Relaxed structures from a DFT study of gaseous GaCl3(NCMe); name: (acetonitrile)trichlorogallium

They can include metastable forms and fragments. An ion may have rearranged or come apart. Learned potentials proposed many of the starting structures.

The neutral form of GaCl3(NCMe) (2 C, 3 Cl, 1 Ga, 3 H and 1 N atoms, singlet), relaxed in ωB97X-D3(BJ):
10
pbc="F F F"
Ga -0.114 1.319 1.984
Cl -0.525 -0.2 3.441
Cl -1.732 2.633 1.48
Cl 1.851 2.178 2.012
C 0.109 -1.262 -1.898
C 0.045 -0.458 -0.688
N -0.007 0.172 0.261
H -0.722 -0.993 -2.552
H 0.042 -2.318 -1.633
H 1.054 -1.07 -2.407

The cation of GaCl3(NCMe) (2 C, 3 Cl, 1 Ga, 3 H and 1 N atoms, charge +1, doublet), relaxed in ωB97X-D3(BJ):
10
pbc="F F F"
Ga -0.22 1.016 1.979
Cl -1.135 -0.172 3.418
Cl -0.735 3.11 1.469
Cl 1.647 2.186 2.22
C 0.104 -1.281 -1.937
C 0.016 -0.527 -0.704
N -0.053 0.069 0.27
H -0.836 -1.815 -2.093
H 0.928 -1.994 -1.859
H 0.284 -0.591 -2.764

The anion of GaCl3(NCMe) (2 C, 3 Cl, 1 Ga, 3 H and 1 N atoms, charge -1, doublet), relaxed in ωB97X-D3(BJ):
10
pbc="F F F"
Ga -0.086 1.5 2.472
Cl -1.669 2.157 1.01
Cl 1.888 1.699 1.407
Cl -0.412 -0.703 2.81
C 0.036 -0.52 -0.869
C 0.067 -1.286 -2.112
N 0.093 -1.889 -3.092
H -0.146 -1.178 -0.018
H -0.756 0.229 -0.899
H 0.986 -0.008 -0.709

The neutral form of GaCl2(NCMe) (2 C, 2 Cl, 1 Ga, 3 H and 1 N atoms, doublet), relaxed in ωB97X-D3(BJ):
9
pbc="F F F"
Ga -1.84 1.317 1.675
Cl -2.016 3.037 0.336
Cl -0.373 1.546 3.281
C 1.004 -1.246 -1.176
C 0.119 -0.479 -0.312
N -0.57 0.129 0.367
H 1.966 -1.38 -0.678
H 0.559 -2.22 -1.381
H 1.15 -0.706 -2.112

The cation of GaCl2(NCMe) (2 C, 2 Cl, 1 Ga, 3 H and 1 N atoms, charge +1, singlet), relaxed in ωB97X-D3(BJ):
9
pbc="F F F"
Ga -1.281 1.591 1.511
Cl -2.482 2.841 0.391
Cl -0.813 1.248 3.493
C 1.013 -1.256 -1.195
C 0.284 -0.351 -0.333
N -0.294 0.364 0.349
H 2.008 -1.422 -0.774
H 0.471 -2.203 -1.252
H 1.094 -0.812 -2.189

The anion of GaCl2(NCMe) (2 C, 2 Cl, 1 Ga, 3 H and 1 N atoms, charge -1, singlet), relaxed in ωB97X-D3(BJ):
9
pbc="F F F"
Ga 2.512 -0.245 -2.744
Cl 0.258 0.502 -2.703
Cl 2.684 -0.826 -0.446
C -0.672 0.113 0.559
C -1.375 0.055 1.839
N -1.936 0.014 2.842
H -0.649 1.135 0.182
H -1.178 -0.506 -0.182
H 0.356 -0.241 0.653
